Relaxed surfaces of InSCl (R3m)

Miller indices refer to the conventional cell with roughly a = 3.8 Å, c = 17.1 Å. A slab's termination, or an adsorbate's site, needn't be the most stable one. Unless it was free, the lattice is the bulk crystal's, which may come from another functional.

A (0001) slab (3 Cl, 3 In and 3 S atoms), relaxed in r2SCAN+rVV10 with the first 3 atoms held:
9
Lattice="3.7866 0 0 -1.8933 3.2793 0 0 0 29.0948" pbc="T T F"
S 0 2.186 13.103
In 1.893 1.093 14.32
Cl 0 0 15.992
S 0 0 7.16
In 0 2.186 8.377
Cl 1.893 1.093 10.053
S 1.893 1.093 19.052
In 0 0 20.267
Cl 0 2.186 21.947

A (11-20) slab (10 Cl, 10 In and 10 S atoms), relaxed in r2SCAN+rVV10:
30
Lattice="6.5586 0 0 2.1862 5.933 0 0 0 31.3797" pbc="T T F"
Cl 1.237 1.814 6.269
S 6.369 5.632 6.836
In 6.393 0.365 7.415
S 3.225 4.642 8.87
In 5.526 5.55 9.066
Cl 5.7 1.738 9.497
Cl 2.385 1.438 10.902
S 6.698 4.524 10.982
In 2.32 5.779 10.95
S 3.4 4.522 12.804
In 5.586 5.763 12.865
Cl 5.581 1.476 12.984
Cl 2.296 1.461 14.704
In 2.296 5.708 14.73
S 6.66 4.498 14.754
S 3.381 4.498 16.626
In 5.575 5.708 16.65
Cl 5.575 1.461 16.675
Cl 2.301 1.476 18.396
In 2.307 5.763 18.514
S 6.679 4.522 18.576
S 3.419 4.524 20.398
In 5.6 5.779 20.43
Cl 5.664 1.438 20.478
Cl 2.42 1.738 21.882
In 2.247 5.55 22.314
S 6.504 4.642 22.51
In 3.114 0.365 23.965
S 3.089 5.632 24.544
Cl 4.516 1.814 25.11

A (1 0 -1 10) slab (10 Cl, 10 In and 10 S atoms), relaxed in r2SCAN+rVV10 with the first 12 atoms held:
30
Lattice="3.7866 0 0 0 12.4373 0 0 0 29.915" pbc="T T F"
Cl 1.893 2.645 11.863
In 0 0.887 12.811
Cl 0 5.527 13.427
S 1.893 11.783 13.359
In 1.893 3.769 14.375
S 0 2.228 14.923
Cl 1.893 8.409 14.992
In 0 6.651 15.939
S 1.893 5.11 16.488
Cl 0 11.291 16.556
In 1.893 9.533 17.504
S 0 7.992 18.052
Cl 0 6.781 7.328
S 0 3.205 7.897
In 1.893 4.618 8.329
Cl 1.893 9.495 8.822
In 0 7.564 9.691
S 1.893 6.039 10.363
Cl 0 12.31 10.356
In 1.893 10.45 11.207
S 0 8.926 11.818
Cl 1.893 1.731 18.14
In 0 12.381 19.017
Cl 0 4.504 19.422
S 1.893 10.877 19.639
In 1.893 2.775 20.615
S 0 1.288 21.204
Cl 1.893 7.532 21.221
In 0 5.807 21.581
S 1.893 4.425 22.555

A (11-26) slab (10 Cl, 10 In and 10 S atoms), relaxed in r2SCAN+rVV10 with the first 12 atoms held:
30
Lattice="6.5586 0 0 2.1862 7.0384 0 0 0 30.2578" pbc="T T F"
S 3.279 0.881 11.958
In 5.465 1.907 12.613
Cl 1.093 3.316 13.512
S 2.186 6.901 13.554
In 2.186 0.888 14.209
Cl 4.372 2.297 15.108
S 5.465 5.882 15.15
In 7.652 6.908 15.805
Cl 1.093 1.279 16.704
S 2.186 4.864 16.746
In 4.372 5.889 17.4
Cl 4.372 0.26 18.3
S 6.203 4.981 7.462
Cl 3.228 6.917 7.5
In 1.905 5.139 8.201
S 3.101 2.978 8.628
In 5.386 3.68 9.277
S 6.547 1.785 10.33
Cl 7.909 5.301 10.709
In 2.164 2.884 10.985
Cl 4.506 4.281 11.798
S 5.48 3.782 18.28
In 7.648 4.867 18.996
Cl 3.432 6.19 19.879
S 2.01 2.809 20.141
In 4.315 3.647 20.444
Cl 6.819 5.776 21.257
In 7.389 3.492 22.269
S 5.193 2.572 22.375
Cl 2.233 3.926 24.053
